Relaxed point defects in CaGa2O4 (Pnma)

Each is one defect in a periodic cell, named by the atoms that it adds and removes. Nearby atoms may have rearranged, and its site needn't be the most stable one. Unless it was free, the lattice is the bulk crystal's, which may come from another functional.

O in place of one Ca atom (Ca15Ga32O65), loosely relaxed in r2SCAN:
112
Lattice="-9.1143 -5.9678 0 9.1143 -5.9678 0 0 -5.9678 10.5643" pbc="T T T"
O 1.04 -9.644 0.143
O 1.069 -6.723 0.234
O 1.102 -3.704 0.226
O -7.872 -6.567 0.268
O 3.9 -9.638 0.724
O -5.571 -6.617 0.654
O 3.811 -6.723 0.753
O 3.806 -3.72 0.785
Ga -0.689 -9.706 1.106
Ga -0.751 -6.716 1.094
O -6.811 -5.959 1.068
Ga -0.717 -3.712 1.11
Ga -3.891 -8.304 1.225
Ga 5.143 -8.177 1.163
Ga 8.305 -6.675 1.171
Ga 5.124 -5.24 1.193
Ga -4.016 -5.121 1.214
Ca 2.207 -5.285 1.646
O -2.676 -9.724 1.702
Ca 2.213 -8.466 1.658
O -2.773 -6.711 1.665
O 6.409 -6.709 1.71
O -2.651 -3.693 1.686
Ca -6.926 -8.19 1.774
O -0.3 -11.187 2.311
O -0.249 -8.201 2.286
O -0.243 -5.222 2.284
O -0.21 -2.207 2.286
O -4.8 -8.187 2.963
O 4.33 -8.211 2.998
O -4.719 -5.217 3.01
O 4.315 -5.219 2.998
O 1.867 -6.713 3.606
Ca -2.345 -5.218 3.639
O 1.863 -3.74 3.604
O 1.87 -12.743 3.748
Ca -2.314 -11.178 3.669
O 1.868 -9.657 3.699
Ca -2.325 -8.192 3.664
Ca 6.761 -8.204 3.65
Ga 0.698 -11.196 4.006
Ga 0.6 -8.198 4.123
Ga 0.592 -5.22 4.111
Ga -5.302 -9.697 4.192
Ga 3.804 -9.709 4.159
Ga -8.538 -8.193 4.158
Ga -5.308 -6.687 4.165
Ga 3.813 -6.723 4.175
O -0.756 -12.696 4.52
O -0.74 -9.667 4.514
O -0.739 -6.701 4.525
O -0.742 -3.725 4.522
O -3.473 -9.685 5.042
O 5.635 -6.702 5.044
O 5.646 -9.693 5.064
O -3.473 -6.711 5.055
O -5.622 -11.178 5.516
O 3.507 -11.178 5.517
O -5.608 -8.211 5.514
O 3.499 -8.195 5.523
O 0.74 -11.183 6.019
O 0.732 -14.177 6.083
O 0.735 -8.183 6.081
O 0.735 -5.218 6.061
Ga -0.587 -12.659 6.447
Ga -3.797 -11.173 6.364
Ga 5.312 -11.174 6.387
Ga -0.585 -9.708 6.431
Ga -3.801 -8.187 6.385
Ga 5.314 -8.203 6.368
Ga 8.51 -9.682 6.47
Ga -0.587 -6.706 6.474
Ca 2.345 -12.674 6.888
Ca -6.764 -9.682 6.907
Ca 2.354 -9.697 6.88
Ca 2.338 -6.699 6.876
O -1.878 -14.157 6.994
O -1.869 -11.176 6.979
O -1.852 -8.19 6.998
O -1.86 -5.215 7
O -4.299 -12.669 7.548
O 4.804 -12.657 7.57
O -4.288 -9.689 7.575
O 4.809 -9.67 7.601
O 0.206 -15.635 8.259
O 0.233 -12.665 8.277
O 0.231 -9.729 8.262
O 0.292 -6.698 8.336
O 2.71 -14.154 8.842
O -6.415 -11.154 8.804
O 2.68 -8.191 8.835
Ca -2.208 -12.657 8.937
O 2.694 -11.176 8.866
Ca -2.204 -9.678 8.931
Ca 6.892 -9.675 8.949
Ca -2.188 -6.682 8.93
Ga -5.147 -12.623 9.266
Ga 3.977 -12.672 9.374
Ga -8.337 -11.091 9.436
Ga -5.139 -9.667 9.374
Ga 3.94 -9.685 9.402
Ga 0.772 -8.282 9.37
Ga 0.742 -14.142 9.459
Ga 0.762 -11.205 9.474
O -3.834 -11.213 9.825
O 5.307 -11.158 9.819
O -3.755 -8.164 9.778
O -3.906 -14.076 9.878
O -1.125 -14.151 10.34
O -1.065 -11.159 10.335
O 8.08 -11.213 10.35
O -0.95 -8.115 10.344

O in place of one Ca atom (Ca15Ga32O65, charge -2), loosely relaxed in r2SCAN:
112
Lattice="-9.1143 -5.9678 0 9.1143 -5.9678 0 0 -5.9678 10.5643" pbc="T T T"
O 1.022 -9.68 0.168
O 1.066 -6.731 0.222
O 1.068 -3.726 0.219
O 1.023 -0.781 0.174
O 3.869 -9.656 0.726
O -5.256 -6.748 0.736
O 3.79 -6.725 0.744
O 3.792 -3.723 0.745
Ga -0.725 -9.745 1.102
Ga -3.975 -8.209 1.147
Ga 5.146 -8.211 1.14
Ga -0.755 -6.732 1.083
Ga 8.351 -6.734 1.055
Ga -0.757 -3.74 1.081
Ga -4.13 -5.219 1.198
Ga 5.119 -5.227 1.151
Ca 2.205 -8.443 1.641
Ca -6.918 -7.974 1.647
O 6.376 -6.739 1.641
Ca 2.202 -5.229 1.621
O -2.726 -9.693 1.668
O -2.686 -6.732 1.691
O -2.684 -3.733 1.688
O -0.506 -11.273 2.28
O -0.238 -8.219 2.289
O -0.241 -5.234 2.274
O -0.253 -2.255 2.276
O 1.703 -10.3 2.905
O -4.797 -8.203 2.998
O 4.381 -8.198 3.007
O 4.312 -5.224 2.989
O -4.667 -5.222 3.059
Ca -2.39 -11.194 3.62
Ca -2.374 -8.215 3.612
Ca 6.778 -8.203 3.596
O 1.852 -6.67 3.595
Ca -2.337 -5.235 3.589
O 1.865 -3.754 3.58
O 1.844 -12.824 3.716
Ga 0.529 -11.352 3.956
O 2.08 -9.314 3.957
Ga -8.523 -8.269 4.114
Ga 0.519 -8.123 4.118
Ga 0.6 -5.215 4.095
Ga -5.322 -9.693 4.169
Ga 3.978 -9.696 4.187
Ga -5.329 -6.7 4.155
Ga 3.799 -6.719 4.178
O -0.785 -12.735 4.519
O -0.72 -9.69 4.477
O -0.772 -6.7 4.523
O -0.74 -3.746 4.515
O -3.481 -9.701 5.035
O 5.642 -6.705 5.047
O 5.702 -9.685 5.073
O -3.477 -6.728 5.05
O -5.626 -11.185 5.516
O 3.521 -11.181 5.505
O -5.619 -8.222 5.525
O 3.546 -8.163 5.562
O 0.74 -11.208 5.963
O 0.747 -5.225 6.037
O 0.734 -14.199 6.062
O 0.726 -8.173 6.06
Ga -0.583 -12.688 6.449
Ga -3.803 -11.189 6.369
Ga 5.326 -11.203 6.379
Ga -0.575 -9.714 6.415
Ga -3.804 -8.207 6.369
Ga 5.333 -8.189 6.404
Ga 8.528 -9.707 6.47
Ga -0.587 -6.71 6.48
Ca 2.341 -9.695 6.839
Ca 2.341 -12.682 6.876
Ca -6.773 -9.701 6.927
Ca 2.345 -6.706 6.929
O -1.86 -14.171 6.998
O -1.852 -11.191 6.962
O -1.862 -8.217 6.971
O -1.864 -5.229 6.984
O -4.291 -12.665 7.575
O 4.794 -12.682 7.552
O -4.306 -9.703 7.555
O 4.804 -9.708 7.552
O 0.251 -9.711 8.244
O 0.234 -15.682 8.259
O 0.245 -12.682 8.259
O 0.238 -6.706 8.266
O 2.694 -14.177 8.828
O -6.407 -11.192 8.83
O 2.687 -11.194 8.829
O 2.699 -8.208 8.825
Ca -2.219 -12.681 8.937
Ca -2.216 -9.707 8.909
Ca 6.909 -9.707 8.937
Ca -2.215 -6.715 8.919
Ga -5.144 -12.673 9.387
Ga 3.955 -12.692 9.371
Ga -5.141 -9.704 9.379
Ga 3.956 -9.697 9.365
Ga 0.746 -8.212 9.447
Ga 0.737 -14.188 9.458
Ga -8.314 -11.196 9.535
Ga 0.756 -11.194 9.46
O -3.805 -8.189 9.747
O -3.81 -14.195 9.757
O -3.812 -11.189 9.794
O 5.285 -11.194 9.775
O -1.1 -14.17 10.325
O -1.066 -11.195 10.307
O 8.02 -11.202 10.295
O -1.101 -8.234 10.301

O in place of one Ca atom (Ca15Ga32O65, charge -1, atomic moments summing to 0.9 μB), loosely relaxed in r2SCAN:
112
Lattice="-9.1143 -5.9678 0 9.1143 -5.9678 0 0 -5.9678 10.5643" pbc="T T T"
O 1.02 -9.619 0.132
O 1.076 -6.707 0.234
O 1.098 -3.681 0.227
O -7.951 -6.501 0.293
O 3.885 -9.654 0.725
O -5.231 -6.778 0.708
O 3.811 -6.728 0.758
O 3.81 -3.723 0.764
Ga -0.719 -9.687 1.095
Ga -0.753 -6.707 1.1
Ga -0.727 -3.702 1.113
Ga -3.933 -8.216 1.158
Ga 5.144 -8.209 1.165
Ga 8.279 -6.668 1.158
Ga -4.131 -5.218 1.203
Ga 5.123 -5.214 1.183
O -7.16 -5.865 1.253
Ca 2.213 -5.253 1.64
O -2.697 -9.693 1.686
Ca 2.207 -8.465 1.653
Ca -6.867 -8.096 1.734
O -2.687 -6.71 1.697
O 6.397 -6.705 1.709
O -2.656 -3.692 1.693
O -0.34 -11.172 2.314
O -0.23 -8.203 2.284
O -0.221 -5.207 2.281
O -0.207 -2.188 2.276
O -4.79 -8.203 3.001
O 4.322 -8.214 3.003
O -4.724 -5.222 3.036
O 4.315 -5.22 3
Ca -2.342 -8.192 3.631
Ca 6.76 -8.202 3.646
O 1.868 -6.711 3.601
Ca -2.349 -5.215 3.605
O 1.868 -3.731 3.599
Ca -2.329 -11.173 3.666
O 1.863 -9.658 3.703
O 1.868 -12.738 3.79
Ga 0.688 -11.195 4.003
Ga -8.529 -8.197 4.139
Ga 0.594 -8.195 4.12
Ga 0.598 -5.219 4.103
Ga -5.301 -9.692 4.19
Ga 3.802 -9.713 4.162
Ga -5.307 -6.699 4.171
Ga 3.804 -6.722 4.176
O -0.759 -12.693 4.517
O -0.748 -9.66 4.517
O -0.738 -6.7 4.517
O -0.738 -3.725 4.513
O 5.629 -6.705 5.048
O -3.47 -9.692 5.051
O 5.647 -9.692 5.057
O -3.468 -6.713 5.056
O -5.625 -11.18 5.519
O 3.505 -11.182 5.523
O -5.608 -8.216 5.535
O 3.495 -8.196 5.527
O 0.735 -11.18 6.02
O 0.733 -14.18 6.075
O 0.743 -8.177 6.082
O 0.746 -5.223 6.056
Ga -0.586 -12.661 6.44
Ga -3.803 -11.18 6.376
Ga 5.316 -11.184 6.374
Ga -0.587 -9.706 6.429
Ga -3.797 -8.192 6.383
Ga 5.311 -8.206 6.376
Ga 8.519 -9.684 6.457
Ga -0.575 -6.706 6.466
Ca 2.346 -12.675 6.886
Ca -6.761 -9.686 6.917
Ca 2.353 -9.7 6.884
Ca 2.362 -6.698 6.919
O -1.872 -14.161 6.982
O -1.866 -11.179 6.978
O -1.845 -8.191 7.001
O -1.85 -5.221 6.989
O -4.313 -12.675 7.561
O 4.81 -12.666 7.567
O -4.292 -9.689 7.57
O 4.798 -9.697 7.567
O 0.216 -15.636 8.246
O 0.24 -12.662 8.269
O 0.235 -9.727 8.256
O 0.298 -6.697 8.344
O 2.711 -14.157 8.839
O -6.407 -11.165 8.832
Ca -2.204 -12.662 8.927
O 2.694 -11.178 8.859
Ca -2.205 -9.682 8.94
Ca 6.909 -9.687 8.933
O 2.679 -8.195 8.863
Ca -2.195 -6.687 8.922
Ga -5.118 -12.659 9.36
Ga 3.978 -12.68 9.379
Ga -8.327 -11.077 9.444
Ga -5.13 -9.688 9.377
Ga 3.973 -9.695 9.385
Ga 0.763 -8.285 9.377
Ga 0.741 -14.13 9.457
Ga 0.765 -11.199 9.477
O -3.805 -14.19 9.763
O -3.805 -11.187 9.796
O 5.308 -11.183 9.804
O -3.762 -8.17 9.778
O -1.108 -14.136 10.326
O -1.05 -11.152 10.328
O 8.057 -11.197 10.342
O -0.972 -8.12 10.331

O in place of one Ca atom (Ca15Ga32O65, charge +1, atomic moments summing to 0.9 μB), loosely relaxed in r2SCAN:
112
Lattice="-9.1143 -5.9678 0 9.1143 -5.9678 0 0 -5.9678 10.5643" pbc="T T T"
O 1.058 -9.665 0.138
O 1.069 -6.732 0.23
O 1.101 -3.71 0.221
O -7.85 -6.533 0.319
O 3.889 -9.637 0.729
O -5.631 -6.529 0.695
O 3.808 -6.724 0.753
O 3.805 -3.717 0.788
Ga -0.699 -9.715 1.121
Ga -0.745 -6.718 1.1
O -6.839 -5.899 1.061
Ga -0.717 -3.719 1.109
Ga -3.86 -8.32 1.231
Ga 5.136 -8.174 1.162
Ga 8.272 -6.674 1.181
Ga 5.118 -5.244 1.194
Ga -3.992 -5.094 1.232
Ca 2.206 -5.293 1.646
O -2.664 -9.734 1.707
Ca 2.216 -8.444 1.672
O -2.767 -6.712 1.667
O 6.399 -6.709 1.714
O -2.643 -3.684 1.685
Ca -6.921 -8.235 1.773
O -0.294 -11.191 2.311
O -0.241 -8.209 2.282
O -0.237 -5.225 2.281
O -0.202 -2.206 2.276
O -4.798 -8.179 2.947
O 4.329 -8.212 2.999
O -4.708 -5.215 3.013
O 4.318 -5.218 2.997
O 1.867 -6.717 3.605
Ca -2.336 -5.218 3.648
O 1.862 -3.743 3.601
O 1.876 -12.736 3.704
Ca -2.317 -11.18 3.68
O 1.868 -9.657 3.696
Ca -2.318 -8.192 3.676
Ca 6.755 -8.204 3.655
Ga 0.694 -11.187 4.009
Ga -8.546 -8.197 4.149
Ga 0.602 -8.198 4.129
Ga 0.598 -5.225 4.114
Ga -5.304 -9.697 4.189
Ga 3.801 -9.711 4.16
Ga -5.291 -6.685 4.164
Ga 3.811 -6.722 4.176
O -0.753 -12.701 4.512
O -0.741 -9.668 4.509
O -0.734 -6.701 4.518
O -0.74 -3.724 4.51
O -3.478 -9.681 5.045
O 5.633 -6.703 5.048
O 5.647 -9.697 5.072
O -3.468 -6.713 5.058
O -5.62 -11.177 5.513
O 3.507 -11.181 5.511
O -5.607 -8.207 5.502
O 3.503 -8.198 5.521
O 0.74 -11.189 6.014
O 0.735 -14.178 6.077
O 0.732 -8.182 6.088
O 0.73 -5.217 6.068
Ga -0.587 -12.657 6.439
Ga -3.796 -11.175 6.365
Ga 5.314 -11.174 6.389
Ga -0.587 -9.712 6.423
Ga -3.797 -8.187 6.389
Ga 5.316 -8.206 6.369
Ga 8.505 -9.682 6.456
Ga -0.593 -6.709 6.463
Ca 2.348 -12.673 6.883
Ca -6.761 -9.682 6.896
Ca 2.352 -9.699 6.871
Ca 2.337 -6.701 6.865
O -1.873 -14.163 6.995
O -1.869 -11.179 6.978
O -1.849 -8.19 7.003
O -1.853 -5.214 7.006
O -4.301 -12.671 7.549
O 4.799 -12.657 7.569
O -4.297 -9.695 7.582
O 4.802 -9.669 7.608
O 0.214 -15.62 8.256
O 0.236 -12.668 8.274
O 0.225 -9.743 8.254
O 0.3 -6.701 8.346
O 2.709 -14.153 8.84
O -6.426 -11.163 8.817
Ca -2.203 -12.665 8.932
O 2.692 -11.175 8.865
Ca -2.206 -9.681 8.929
Ca 6.885 -9.675 8.942
O 2.674 -8.186 8.852
Ca -2.195 -6.684 8.929
Ga -5.147 -12.631 9.257
Ga 0.765 -14.128 9.443
Ga 3.977 -12.668 9.373
Ga -8.359 -11.091 9.398
Ga -5.146 -9.663 9.378
Ga 3.934 -9.692 9.406
Ga 0.764 -8.303 9.351
Ga 0.764 -11.21 9.47
O -3.853 -11.231 9.844
O 5.308 -11.157 9.821
O -3.756 -8.167 9.778
O -3.915 -14.059 9.896
O -1.104 -14.173 10.342
O -1.066 -11.166 10.333
O 8.09 -11.212 10.345
O -0.937 -8.107 10.346

O in place of one Ca atom (Ca15Ga32O65, charge +1, atomic moments summing to 0.9 μB), loosely relaxed in HSE06:
112
Lattice="-9.1143 -5.9678 0 9.1143 -5.9678 0 0 -5.9678 10.5643" pbc="T T T"
O 1.044 -9.659 0.128
O 1.056 -6.73 0.224
O 1.098 -3.712 0.213
O -7.799 -6.508 0.401
O 3.905 -9.638 0.726
O 3.811 -6.725 0.745
O -5.661 -6.483 0.763
O 3.805 -3.729 0.781
Ga -0.683 -9.708 1.103
Ga -0.749 -6.722 1.101
O -6.816 -5.87 1.054
Ga -0.703 -3.719 1.111
Ga -3.839 -8.326 1.231
Ga 5.133 -8.169 1.162
Ga 8.251 -6.676 1.194
Ga 5.113 -5.237 1.19
Ga -3.951 -5.078 1.24
Ca 2.202 -5.329 1.639
O -2.665 -9.739 1.7
Ca 2.212 -8.484 1.656
O -2.763 -6.708 1.668
O 6.389 -6.71 1.716
O -2.636 -3.678 1.686
Ca -6.917 -8.291 1.786
O -0.314 -11.185 2.311
O -0.241 -8.21 2.279
O -0.236 -5.227 2.279
O -0.194 -2.205 2.269
O -4.803 -8.176 2.935
O 4.328 -8.211 3
O -4.686 -5.205 3.022
O 4.311 -5.217 2.996
O 1.866 -6.715 3.615
O 1.864 -3.746 3.605
O 1.878 -12.734 3.682
Ca -2.31 -11.177 3.683
O 1.868 -9.659 3.693
Ca -2.311 -8.19 3.685
Ca 6.755 -8.205 3.667
Ca -2.333 -5.218 3.67
Ga 0.698 -11.194 4.004
Ga 0.605 -8.2 4.125
Ga 0.599 -5.223 4.113
Ga -5.297 -9.699 4.187
Ga 3.812 -9.708 4.161
Ga -8.538 -8.184 4.151
Ga -5.295 -6.683 4.158
Ga 3.816 -6.72 4.172
O -0.75 -12.699 4.514
O -0.739 -9.662 4.513
O -0.736 -6.702 4.519
O -0.737 -3.722 4.514
O -3.48 -9.679 5.043
O 5.628 -6.701 5.043
O 5.644 -9.694 5.08
O -3.474 -6.716 5.06
O -5.616 -11.175 5.517
O 3.509 -11.183 5.513
O -5.603 -8.21 5.5
O 3.505 -8.198 5.522
O 0.74 -11.19 6.004
O 0.739 -14.172 6.066
O 0.73 -8.179 6.084
O 0.729 -5.221 6.062
Ga -0.587 -12.66 6.439
Ga -3.796 -11.172 6.36
Ga 5.306 -11.177 6.393
Ga -0.59 -9.713 6.418
Ga 8.502 -9.676 6.448
Ga -3.804 -8.187 6.39
Ga 5.315 -8.207 6.369
Ga -0.597 -6.706 6.454
Ca 2.329 -6.701 6.849
Ca 2.343 -12.674 6.878
Ca -6.763 -9.679 6.889
Ca 2.35 -9.703 6.857
O -1.874 -14.158 6.986
O -1.866 -11.176 6.972
O -1.846 -8.188 7.003
O -1.854 -5.22 7.001
O -4.288 -12.671 7.54
O 4.8 -12.661 7.57
O -4.288 -9.699 7.586
O 4.803 -9.668 7.613
O 0.196 -15.613 8.237
O 0.225 -9.746 8.248
O 0.234 -12.671 8.274
O 0.316 -6.693 8.36
O 2.712 -14.159 8.842
O -6.423 -11.174 8.83
Ca -2.199 -12.661 8.941
O 2.691 -11.18 8.865
Ca -2.209 -9.681 8.926
Ca 6.88 -9.675 8.942
O 2.673 -8.182 8.864
Ca -2.197 -6.688 8.929
Ga -5.135 -12.641 9.228
Ga 0.751 -8.312 9.335
Ga 3.977 -12.674 9.372
Ga -8.381 -11.059 9.373
Ga -5.151 -9.662 9.379
Ga 3.925 -9.7 9.41
Ga 0.74 -14.138 9.455
Ga 0.754 -11.216 9.466
O 5.31 -11.159 9.821
O -3.75 -8.171 9.782
O -3.944 -14.053 9.91
O -3.873 -11.25 9.861
O -1.131 -14.162 10.337
O -1.072 -11.157 10.331
O 8.101 -11.23 10.344
O -0.923 -8.1 10.351

O in place of one Ca atom (Ca15Ga32O65), relaxed in HSE06:
112
Lattice="-9.1143 -5.9678 0 9.1143 -5.9678 0 0 -5.9678 10.5643" pbc="T T T"
O 1.031 -9.637 0.14
O 1.062 -6.721 0.234
O 1.098 -3.707 0.227
O -7.854 -6.553 0.274
O 3.907 -9.632 0.721
O 3.818 -6.723 0.749
O -5.596 -6.605 0.654
O 3.806 -3.724 0.782
Ga -0.69 -9.704 1.107
Ga -0.751 -6.716 1.095
O -6.812 -5.968 1.053
Ga -0.711 -3.712 1.112
Ga -3.882 -8.31 1.224
Ga 5.151 -8.177 1.16
Ga 8.303 -6.672 1.175
Ga 5.127 -5.239 1.189
Ga -4.01 -5.116 1.216
Ca 2.209 -5.297 1.641
O -2.678 -9.724 1.704
Ca 2.216 -8.491 1.656
O -2.775 -6.713 1.666
O 6.408 -6.71 1.712
O -2.647 -3.691 1.69
Ca -6.925 -8.197 1.783
O -0.313 -11.183 2.322
O -0.252 -8.203 2.284
O -0.245 -5.223 2.283
O -0.204 -2.205 2.283
O -4.808 -8.185 2.96
O 4.33 -8.212 3.001
O -4.702 -5.216 3.021
O 4.314 -5.219 2.998
O 1.865 -6.712 3.612
Ca -2.345 -5.217 3.646
O 1.862 -3.74 3.606
Ca -2.306 -11.177 3.677
O 1.867 -9.657 3.706
Ca -2.321 -8.192 3.677
Ca 6.76 -8.203 3.658
O 1.869 -12.743 3.754
Ga 0.701 -11.197 4.007
Ga 0.602 -8.198 4.123
Ga 0.595 -5.222 4.111
Ga -5.299 -9.696 4.187
Ga 3.811 -9.708 4.16
Ga -8.537 -8.193 4.162
Ga -5.302 -6.687 4.165
Ga 3.814 -6.722 4.172
O -0.758 -12.701 4.525
O -0.741 -9.661 4.518
O -0.739 -6.701 4.524
O -0.74 -3.726 4.523
O -3.476 -9.683 5.042
O 5.631 -6.701 5.044
O 5.645 -9.692 5.07
O -3.474 -6.712 5.057
O -5.621 -11.177 5.516
O 3.508 -11.179 5.519
O -5.604 -8.213 5.516
O 3.503 -8.195 5.524
O 0.735 -11.186 6.014
O 0.732 -14.18 6.082
O 0.733 -8.182 6.077
O 0.734 -5.222 6.055
Ga -0.591 -12.661 6.447
Ga -3.802 -11.172 6.365
Ga 5.311 -11.174 6.391
Ga -0.588 -9.71 6.427
Ga -3.803 -8.186 6.39
Ga 5.312 -8.202 6.374
Ga 8.507 -9.684 6.466
Ga -0.589 -6.707 6.466
Ca 2.342 -12.674 6.88
Ca -6.768 -9.683 6.901
Ca 2.351 -9.699 6.867
Ca 2.334 -6.7 6.866
O -1.876 -14.159 6.991
O -1.867 -11.177 6.973
O -1.848 -8.19 6.996
O -1.856 -5.219 6.997
O -4.299 -12.666 7.549
O 4.803 -12.657 7.567
O -4.284 -9.689 7.577
O 4.809 -9.671 7.602
O 0.204 -15.634 8.257
O 0.235 -12.667 8.277
O 0.229 -9.734 8.259
O 0.295 -6.698 8.335
O 2.716 -14.154 8.842
O -6.413 -11.15 8.8
O 2.677 -8.195 8.83
Ca -2.21 -12.655 8.941
O 2.694 -11.175 8.866
Ca -2.203 -9.678 8.931
Ca 6.891 -9.672 8.948
Ca -2.187 -6.681 8.931
Ga -5.15 -12.624 9.268
Ga 3.977 -12.67 9.375
Ga -8.338 -11.091 9.431
Ga -5.141 -9.665 9.375
Ga 3.932 -9.684 9.405
Ga 0.769 -8.288 9.363
Ga 0.738 -14.141 9.457
Ga 0.758 -11.207 9.473
O -3.84 -11.213 9.831
O 5.308 -11.154 9.817
O -3.748 -8.159 9.775
O -3.915 -14.074 9.883
O -1.13 -14.148 10.335
O -1.065 -11.157 10.332
O 8.085 -11.211 10.35
O -0.942 -8.112 10.345

O in place of one Ca atom (Ca15Ga32O65, charge -1, atomic moments summing to 0.9 μB), loosely relaxed in HSE06:
112
Lattice="-9.1143 -5.9678 0 9.1143 -5.9678 0 0 -5.9678 10.5643" pbc="T T T"
O 1.013 -9.612 0.127
O 1.069 -6.703 0.23
O 1.092 -3.677 0.221
O -7.919 -6.444 0.319
O 3.892 -9.658 0.721
O -5.198 -6.798 0.705
O 3.816 -6.731 0.755
O 3.816 -3.729 0.76
Ga -0.718 -9.689 1.101
Ga -3.919 -8.217 1.145
Ga -0.75 -6.705 1.107
Ga -0.718 -3.699 1.118
Ga 5.149 -8.213 1.163
Ga 8.255 -6.669 1.17
Ga -4.14 -5.232 1.197
Ga 5.121 -5.211 1.181
O -7.188 -5.841 1.269
Ca 2.211 -8.487 1.647
Ca 2.214 -5.254 1.632
O -2.699 -9.694 1.683
Ca -6.849 -8.075 1.73
O -2.674 -6.717 1.705
O 6.387 -6.706 1.717
O -2.647 -3.677 1.698
O -0.362 -11.172 2.329
O -0.225 -8.207 2.281
O -0.217 -5.205 2.28
O -0.2 -2.179 2.271
O -4.794 -8.199 3.006
O 4.315 -8.217 3.006
O -4.704 -5.222 3.043
O 4.308 -5.219 3.002
Ca -2.342 -8.192 3.64
O 1.864 -6.708 3.607
Ca -2.35 -5.213 3.602
O 1.865 -3.728 3.602
Ca -2.327 -11.17 3.68
O 1.86 -9.659 3.706
Ca 6.756 -8.203 3.661
O 1.866 -12.736 3.793
Ga 0.685 -11.195 4.006
Ga -8.528 -8.197 4.137
Ga 0.594 -8.194 4.122
Ga 0.6 -5.218 4.107
Ga -5.301 -9.689 4.184
Ga 3.811 -9.712 4.163
Ga -5.299 -6.699 4.174
Ga 3.802 -6.72 4.171
O -0.765 -12.697 4.519
O -0.752 -9.653 4.52
O -0.739 -6.7 4.516
O -0.739 -3.725 4.514
O 5.619 -6.706 5.049
O -3.478 -9.69 5.053
O 5.642 -9.692 5.061
O -3.47 -6.715 5.061
O -5.623 -11.178 5.521
O 3.506 -11.183 5.522
O -5.604 -8.215 5.539
O 3.498 -8.196 5.527
O 0.73 -11.179 6.011
O 0.73 -14.181 6.067
O 0.739 -8.175 6.08
O 0.742 -5.225 6.054
Ga -0.589 -12.663 6.435
Ga -3.811 -11.182 6.378
Ga 5.314 -11.187 6.376
Ga -0.594 -9.706 6.424
Ga 8.513 -9.684 6.45
Ga -3.801 -8.194 6.389
Ga 5.304 -8.207 6.383
Ga -0.578 -6.707 6.455
Ca 2.34 -12.676 6.876
Ca -6.766 -9.682 6.904
Ca 2.349 -9.7 6.868
Ca 2.359 -6.7 6.911
O -1.872 -14.162 6.977
O -1.867 -11.181 6.972
O -1.84 -8.191 7
O -1.845 -5.224 6.989
O -4.315 -12.676 7.561
O 4.812 -12.667 7.566
O -4.286 -9.691 7.571
O 4.796 -9.703 7.562
O 0.211 -15.634 8.242
O 0.241 -12.663 8.267
O 0.231 -9.732 8.252
O 0.307 -6.695 8.351
O 2.716 -14.16 8.838
O -6.404 -11.164 8.829
Ca -2.204 -12.664 8.931
O 2.695 -11.18 8.859
Ca -2.208 -9.684 8.946
Ca 6.909 -9.688 8.936
O 2.679 -8.195 8.866
Ca -2.195 -6.69 8.924
Ga -5.113 -12.67 9.363
Ga 3.979 -12.686 9.384
Ga -8.333 -11.071 9.427
Ga -5.131 -9.692 9.373
Ga 3.972 -9.701 9.387
Ga 0.753 -8.296 9.363
Ga 0.735 -14.128 9.455
Ga 0.762 -11.201 9.476
O -3.795 -14.206 9.749
O -3.805 -11.188 9.793
O 5.309 -11.189 9.804
O -3.756 -8.172 9.779
O -1.108 -14.134 10.327
O 8.063 -11.203 10.348
O -1.047 -11.15 10.327
O -0.963 -8.111 10.336
